Relaxed structures: F-43m InSb(100) on P63/mmc BaAgP(10-10)

4 cells of InSb(100) on 2 of BaAgP(10-10), with [01-1] along [0001]; the film is strained by −2.9% and −4.0% in the plane and +3.9% along its normal. The learned potential PET-MAD placed the film on the substrate, for up to three pairs of terminations. DFT then relaxed up to 6 Å on each side of the interface, with the rest of the substrate held and the rest of the film rigid, and the same atoms of each slab alone.

The interface (24 Ag, 24 Ba, 28 In, 24 P and 28 Sb atoms), relaxed in r2SCAN+rVV10:
128
Lattice="0 8.8647 0 -8.9675 0 0 0 0 60.48" pbc="T T F"
Ag -6.724 6.646 7.255
Ag -2.241 6.646 7.255
P -8.966 6.645 8.22
P -4.482 6.645 8.22
Ba -6.721 0.033 9.535
Ba -2.237 0.033 9.535
Ba -6.726 4.402 9.537
Ba -2.243 4.402 9.537
P -4.483 2.22 10.76
P 0 2.22 10.76
Ag -4.485 6.648 10.794
Ag -0.002 6.648 10.794
Ag -6.721 2.215 12.112
Ag -2.237 2.215 12.112
P -6.727 6.653 12.064
P -2.243 6.653 12.064
Ba -4.484 0 13.39
Ba 0 0 13.39
Ba -4.484 4.432 13.39
Ba 0 4.432 13.39
P -6.726 2.216 14.684
P -2.242 2.216 14.684
Ag -6.726 6.649 14.684
Ag -2.242 6.649 14.684
Ag -4.484 2.216 15.979
Ag 0 2.216 15.979
P -4.484 6.649 15.979
P 0 6.649 15.979
Ba -6.726 0 17.273
Ba -2.242 0 17.273
Ba -6.726 4.432 17.273
Ba -2.242 4.432 17.273
P -4.484 2.216 18.567
P 0 2.216 18.567
Ag -4.484 6.649 18.567
Ag 0 6.649 18.567
Ag -6.726 2.216 19.862
Ag -2.242 2.216 19.862
P -6.726 6.649 19.862
P -2.242 6.649 19.862
Ba -4.484 0 21.156
Ba 0 0 21.156
Ba -4.484 4.432 21.156
Ba 0 4.432 21.156
P -6.726 2.216 22.45
P -2.242 2.216 22.45
Ag -6.726 6.649 22.45
Ag -2.242 6.649 22.45
Ag -4.484 2.216 23.745
Ag 0 2.216 23.745
P -4.484 6.649 23.745
P 0 6.649 23.745
Ba -6.726 0 25.039
Ba -2.242 0 25.039
Ba -6.726 4.432 25.039
Ba -2.242 4.432 25.039
Ag -4.484 6.649 26.325
Ag 0 6.648 26.325
P -4.484 2.216 26.366
P 0 2.216 26.366
Ag -6.726 2.142 27.58
Ag -2.242 2.29 27.58
P -2.242 6.622 27.639
P -6.726 6.676 27.639
Ba -8.895 4.52 28.958
Ba -4.557 4.519 28.955
Ba -4.411 8.777 28.957
Ba -0.073 8.778 28.954
P -6.726 1.894 30.109
P -2.242 2.537 30.109
Ag -4.483 2.216 31.38
Ag 0 2.215 31.381
In -6.733 0.034 32.03
In -2.249 4.396 32.032
Sb -8.416 4.683 32.685
Sb -5.053 4.682 32.681
Sb -3.933 8.611 32.684
Sb -0.568 8.61 32.679
In -4.492 2.214 34.333
In -0.008 2.213 34.334
In -4.488 6.644 34.621
In -0.004 6.65 34.622
Sb -6.734 2.191 36.092
Sb -2.25 2.237 36.092
Sb -2.246 6.62 36.247
Sb -6.73 6.672 36.247
In -6.733 4.43 37.882
In -2.249 4.43 37.882
In -6.733 8.862 37.882
In -2.249 8.862 37.882
Sb -4.491 4.43 39.565
Sb -0.007 4.43 39.565
Sb -4.491 8.863 39.565
Sb -0.007 8.863 39.565
In -4.491 2.214 41.274
In -0.007 2.214 41.274
In -4.491 6.646 41.274
In -0.007 6.646 41.274
Sb -6.732 2.214 42.957
Sb -2.249 2.214 42.957
Sb -6.732 6.646 42.957
Sb -2.249 6.646 42.957
In -6.733 4.43 44.666
In -2.249 4.43 44.666
In -6.733 8.862 44.666
In -2.249 8.862 44.666
Sb -4.491 4.43 46.349
Sb -0.007 4.43 46.349
Sb -4.491 8.863 46.349
Sb -0.007 8.863 46.349
In -4.491 2.214 48.058
In -0.007 2.214 48.058
In -4.491 6.646 48.058
In -0.007 6.646 48.058
Sb -6.714 2.212 49.723
Sb -2.266 2.216 49.723
Sb -6.749 6.648 49.723
Sb -2.23 6.645 49.723
In -6.738 4.43 51.465
In -2.246 4.43 51.465
In -6.73 8.862 51.465
In -2.254 8.863 51.465
Sb -0.009 0.478 53.195
In -4.484 2.229 53.231
Sb -0.008 3.983 53.208
Sb -4.493 4.91 53.195
In 0 6.662 53.231
Sb -4.492 8.415 53.208

The strained slab of F-43m InSb(100) alone (28 In and 28 Sb atoms), relaxed in r2SCAN+rVV10:
56
Lattice="0 8.8647 0 -8.9675 0 0 0 0 33.6" pbc="T T F"
In -2.251 4.427 6.415
In -6.735 8.859 6.415
Sb -8.482 4.427 6.521
Sb -4.988 4.427 6.521
Sb -3.998 8.859 6.521
Sb -0.504 8.859 6.521
In -4.494 2.211 8.309
In -0.01 2.21 8.309
In -4.494 6.643 8.309
In -0.01 6.643 8.309
Sb -6.736 2.194 10.016
Sb -2.252 2.228 10.016
Sb -2.252 6.626 10.016
Sb -6.736 6.661 10.016
In -6.742 4.428 11.722
In -2.258 4.428 11.722
In -6.742 8.86 11.722
In -2.258 8.86 11.722
Sb -4.5 4.428 13.406
Sb -0.016 4.428 13.406
Sb -4.5 8.86 13.406
Sb -0.016 8.86 13.406
In -4.5 2.211 15.114
In -0.016 2.211 15.114
In -4.5 6.644 15.114
In -0.016 6.644 15.114
Sb -6.742 2.212 16.798
Sb -2.258 2.212 16.798
Sb -6.742 6.644 16.798
Sb -2.258 6.644 16.798
In -6.742 4.428 18.506
In -2.258 4.428 18.506
In -6.742 8.86 18.506
In -2.258 8.86 18.506
Sb -4.5 4.428 20.19
Sb -0.016 4.428 20.19
Sb -4.5 8.86 20.19
Sb -0.016 8.86 20.19
In -4.5 2.211 21.899
In -0.016 2.211 21.899
In -4.5 6.644 21.899
In -0.016 6.644 21.899
Sb -6.723 2.21 23.564
Sb -2.275 2.213 23.564
Sb -6.758 6.646 23.564
Sb -2.239 6.642 23.564
In -6.747 4.428 25.306
In -2.255 4.428 25.306
In -6.739 8.86 25.306
In -2.264 8.86 25.306
Sb -0.018 0.475 27.036
Sb -0.017 3.98 27.049
Sb -4.502 4.907 27.036
Sb -4.501 8.413 27.049
In -4.493 2.227 27.071
In -0.009 6.66 27.071

The interface (24 Ag, 24 Ba, 28 In, 24 P and 28 Sb atoms), relaxed in r2SCAN+rVV10:
128
Lattice="0 8.8647 0 -8.9675 0 0 0 0 61.44" pbc="T T F"
Ag -6.724 6.646 6.864
Ag -2.241 6.646 6.864
P -8.966 6.645 7.83
P -4.482 6.645 7.83
Ba -6.721 0.033 9.145
Ba -2.237 0.033 9.145
Ba -6.726 4.402 9.146
Ba -2.243 4.402 9.146
P -4.483 2.22 10.37
P 0 2.22 10.37
Ag -4.485 6.648 10.404
Ag -0.002 6.648 10.404
Ag -6.721 2.215 11.721
Ag -2.237 2.215 11.721
P -6.727 6.653 11.673
P -2.243 6.653 11.673
Ba -4.484 0 12.999
Ba 0 0 12.999
Ba -4.484 4.432 12.999
Ba 0 4.432 12.999
P -6.726 2.216 14.294
P -2.242 2.216 14.294
Ag -6.726 6.649 14.294
Ag -2.242 6.649 14.294
Ag -4.484 2.216 15.588
Ag 0 2.216 15.588
P -4.484 6.649 15.588
P 0 6.649 15.588
Ba -6.726 0 16.882
Ba -2.242 0 16.882
Ba -6.726 4.432 16.882
Ba -2.242 4.432 16.882
P -4.484 2.216 18.177
P 0 2.216 18.177
Ag -4.484 6.649 18.177
Ag 0 6.649 18.177
Ag -6.726 2.216 19.471
Ag -2.242 2.216 19.471
P -6.726 6.649 19.471
P -2.242 6.649 19.471
Ba -4.484 0 20.765
Ba 0 0 20.765
Ba -4.484 4.432 20.765
Ba 0 4.432 20.765
P -6.726 2.216 22.06
P -2.242 2.216 22.06
Ag -6.726 6.649 22.06
Ag -2.242 6.649 22.06
Ag -4.484 2.216 23.354
Ag 0 2.216 23.354
P -4.484 6.649 23.354
P 0 6.649 23.354
Ba -6.726 0 24.648
Ba -2.242 0 24.648
Ba -6.726 4.432 24.648
Ba -2.242 4.432 24.648
Ag -4.521 6.64 25.925
Ag -8.925 6.659 25.906
P -4.478 2.21 26.03
P -0.025 2.208 26.017
P -2.238 6.684 27.065
Ag -6.733 2.243 27.177
P -6.726 6.641 27.248
Ag -2.258 2.201 27.279
Ba -0.071 4.548 28.544
Ba -4.449 4.498 28.641
Ba -4.467 8.699 28.622
Ba -0.012 8.763 28.576
P -6.801 2.499 29.744
P -2.205 2.127 29.926
Sb -2.159 6.315 30.646
Ag -0.045 2.13 31.183
Sb -6.609 0.561 31.512
Ag -4.016 1.512 31.482
In -8.02 6.784 31.631
In -6.898 4.112 31.963
In -2.37 3.896 32.133
In -3 7.92 32.754
Sb -4.763 3.368 33.752
Sb -0.149 3.452 33.855
Sb -0.438 7.918 33.933
Sb -5.491 7.696 33.964
In -4.918 1.1 35.555
In -0.377 1.27 35.624
In -4.879 5.54 35.62
In -0.418 5.674 35.605
Sb -7.134 1.153 37.292
Sb -2.651 1.153 37.292
Sb -7.134 5.586 37.292
Sb -2.651 5.586 37.292
In -7.134 3.369 39.001
In -2.651 3.369 39.001
In -7.134 7.801 39.001
In -2.651 7.801 39.001
Sb -4.892 3.369 40.684
Sb -0.409 3.369 40.684
Sb -4.892 7.802 40.684
Sb -0.409 7.802 40.684
In -4.893 1.153 42.393
In -0.409 1.153 42.393
In -4.893 5.585 42.393
In -0.409 5.585 42.393
Sb -7.134 1.153 44.077
Sb -2.651 1.153 44.077
Sb -7.134 5.586 44.077
Sb -2.651 5.586 44.077
In -7.134 3.369 45.785
In -2.651 3.369 45.785
In -7.134 7.801 45.785
In -2.651 7.801 45.785
Sb -4.892 3.369 47.469
Sb -0.409 3.369 47.469
Sb -4.892 7.802 47.469
Sb -0.409 7.802 47.469
In -4.894 1.127 49.179
In -0.41 1.175 49.157
In -4.894 5.607 49.157
In -0.411 5.56 49.179
Sb -7.151 1.214 50.871
Sb -2.637 1.208 50.872
Sb -7.121 5.64 50.872
Sb -2.667 5.646 50.871
In -6.605 3.437 52.507
In -3.206 3.438 52.49
In -7.69 7.871 52.49
In -2.122 7.869 52.507
Sb -4.897 3.101 54.612
Sb -0.414 7.533 54.612

The strained slab of F-43m InSb(100) alone (28 In and 28 Sb atoms), relaxed in r2SCAN+rVV10:
56
Lattice="0 8.8647 0 -8.9675 0 0 0 0 38.4" pbc="T T F"
Sb -1.903 5.927 7.345
Sb -6.064 8.574 7.908
In -6.953 2.891 8.03
In -8.397 7.077 8.212
In -2.297 4.005 9.431
In -2.788 7.455 9.551
Sb -4.932 3.446 10.317
Sb -8.813 3.318 10.53
Sb -5.329 7.96 10.589
Sb -0.321 7.853 10.809
In -4.883 1.373 12.248
In -4.936 5.538 12.216
In -0.403 5.48 12.291
In -0.407 1.303 12.352
Sb -7.139 1.179 13.97
Sb -2.655 1.179 13.97
Sb -7.139 5.612 13.97
Sb -2.655 5.612 13.97
In -7.139 3.395 15.679
In -2.655 3.395 15.679
In -7.139 7.827 15.679
In -2.655 7.827 15.679
Sb -4.897 3.395 17.363
Sb -0.413 3.395 17.363
Sb -4.897 7.828 17.363
Sb -0.413 7.828 17.363
In -4.897 1.179 19.071
In -0.413 1.179 19.071
In -4.897 5.611 19.071
In -0.413 5.611 19.071
Sb -7.139 1.179 20.755
Sb -2.655 1.179 20.755
Sb -7.139 5.612 20.755
Sb -2.655 5.612 20.755
In -7.139 3.395 22.463
In -2.655 3.395 22.463
In -7.139 7.827 22.463
In -2.655 7.827 22.463
Sb -4.897 3.395 24.147
Sb -0.413 3.395 24.147
Sb -4.897 7.828 24.147
Sb -0.413 7.828 24.147
In -0.415 1.201 25.835
In -4.899 5.633 25.835
In -4.899 1.153 25.857
In -0.415 5.586 25.857
Sb -7.155 1.24 27.549
Sb -2.642 1.234 27.55
Sb -7.125 5.666 27.55
Sb -2.672 5.672 27.549
In -6.61 3.463 29.185
In -3.211 3.464 29.169
In -7.694 7.897 29.169
In -2.126 7.896 29.185
Sb -4.902 3.127 31.291
Sb -0.418 7.559 31.291
